Relaxed crystal structures

EuIrGe3 (I4mm), relaxed in r2SCAN:
{"group": "I4mm", "cell": {"a": 4.426, "c": 10.056}, "sites": [["Eu", "2a", 0, 0, 0], ["Ir", "2a", 0, 0, 0.346], ["Ge", "2a", 0, 0, 0.5831], ["Ge", "4b", 0, 0.5, 0.2415]]}

SrPdSnGe2 (I4mm), relaxed in r2SCAN:
{"group": "I4mm", "cell": {"a": 4.663, "c": 10.418}, "sites": [["Sr", "2a", 0, 0, 0], ["Pd", "2a", 0, 0, 0.3488], ["Sn", "2a", 0, 0, 0.603], ["Ge", "4b", 0, 0.5, 0.2553]]}

BaPdGaGe2 (I4mm), relaxed in r2SCAN:
{"group": "I4mm", "cell": {"a": 4.567, "c": 10.483}, "sites": [["Ba", "2a", 0, 0, 0], ["Pd", "2a", 0, 0, 0.3557], ["Ga", "2a", 0, 0, 0.6052], ["Ge", "4b", 0, 0.5, 0.2494]]}

SrAgGe3 (I4mm), relaxed in r2SCAN:
{"group": "I4mm", "cell": {"a": 4.594, "c": 10.413}, "sites": [["Sr", "2a", 0, 0, 0], ["Ag", "2a", 0, 0, 0.3687], ["Ge", "2a", 0, 0, 0.6162], ["Ge", "4b", 0, 0.5, 0.2448]]}

SrAuGaGe2 (I4mm), relaxed in r2SCAN:
{"group": "I4mm", "cell": {"a": 4.522, "c": 10.533}, "sites": [["Sr", "2a", 0, 0, 0], ["Au", "2a", 0, 0, 0.3757], ["Ga", "2a", 0, 0, 0.6165], ["Ge", "4b", 0, 0.5, 0.2481]]}
